Relaxed point defects in KAg2In3 (P6/mmm)

Each is one defect in a periodic cell, named by the atoms that it adds and removes. Nearby atoms may have rearranged, and its site needn't be the most stable one. Unless it was free, the lattice is the bulk crystal's, which may come from another functional.

One interstitial H atom (Ag12HIn18K6), relaxed in r2SCAN with the lattice free:
37
Lattice="-0.0013 0.0002 -9.185 -9.285 -5.3609 -0.0005 -9.3307 5.4396 0.0005" pbc="T T T"
In -4.72 -2.706 -6.967
In -9.333 0.045 -6.974
In -4.689 2.724 -6.974
In -10.887 -2.663 -6.891
In -7.815 -2.697 -6.902
In -15.591 0.049 -6.898
In -3.12 0 -6.901
In -7.812 2.733 -6.894
In -10.907 2.768 -6.898
Ag -3.297 -1.881 -4.653
Ag -6.152 -3.53 -4.63
Ag -9.336 -1.674 -4.63
K -6.228 0.019 -4.64
K -0.062 -0.016 -4.597
K -12.444 0.066 -4.64
Ag -9.347 1.75 -4.618
Ag -3.222 1.855 -4.618
Ag -6.182 3.576 -4.629
In -7.777 -2.721 -2.358
In -10.932 -2.528 -2.36
H -1.346 -0.757 -2.366
In -3.198 0.044 -2.352
In -15.593 0.091 -2.361
In -7.718 2.625 -2.356
In -10.908 2.676 -2.355
In -4.66 -2.672 -2.289
In -13.959 -2.52 -2.276
In -9.224 -0.001 -2.275
K -0.07 -0.022 -0.086
Ag -12.368 -3.558 -0.042
Ag -6.256 -3.598 -0.037
Ag -9.348 -1.844 -0.033
Ag -3.18 -1.822 -0.007
K -6.22 0.02 -0.024
K -12.439 0.07 -0.024
Ag -9.334 1.895 -0.041
Ag -6.329 3.66 -0.032
